Relaxed crystal structures

ReAlSi (P4/nmm), relaxed in r2SCAN+rVV10:
{"group": "P4/nmm", "origin": 2, "cell": {"a": 3.168, "c": 8.032}, "sites": [["Re", "2c", 0.25, 0.25, 0.2684], ["Si", "2c", 0.25, 0.25, 0.5848], ["Al", "2c", 0.25, 0.25, 0.9105]]}

ReAlSi (I4mm), relaxed in r2SCAN+rVV10:
{"group": "I4mm", "cell": {"a": 3.168, "c": 8.01}, "sites": [["Re", "2a", 0, 0, 0], ["Si", "2a", 0, 0, 0.3479], ["Al", "2a", 0, 0, 0.6739]]}

TaIrSi (F-43m), relaxed in r2SCAN+rVV10:
{"group": "F-43m", "cell": {"a": 5.905}, "sites": [["Ta", "4b", 0.5, 0.5, 0.5], ["Ir", "4c", 0.25, 0.25, 0.25], ["Si", "4a", 0, 0, 0]]}

OsBeSi (I4mm), relaxed in r2SCAN+rVV10:
{"group": "I4mm", "cell": {"a": 2.982, "c": 7.583}, "sites": [["Os", "2a", 0, 0, 0], ["Si", "2a", 0, 0, 0.3286], ["Be", "2a", 0, 0, 0.6637]]}

PtSiS (P213), relaxed in r2SCANh:
{"group": "P2_13", "cell": {"a": 5.79}, "sites": [["Pt", "4a", 0.9908, 0.9908, 0.9908], ["Si", "4a", 0.3925, 0.3925, 0.3925], ["S", "4a", 0.6128, 0.6128, 0.6128]]}

Ru2HfSi (Fm-3m), relaxed in r2SCAN+rVV10:
{"group": "Fm-3m", "cell": {"a": 6.131}, "sites": [["Hf", "4b", 0.5, 0.5, 0.5], ["Ru", "8c", 0.25, 0.25, 0.25], ["Si", "4a", 0, 0, 0]]}

PtSiS (Pbca), relaxed in r2SCAN+rVV10:
{"group": "Pbca", "cell": {"a": 5.787, "b": 5.752, "c": 11.846}, "sites": [["Pt", "8c", -0.0115, 0.1792, 0.3669], ["Si", "8c", 0.1075, 0.0688, 0.1828], ["S", "8c", 0.8849, 0.2857, 0.073]]}
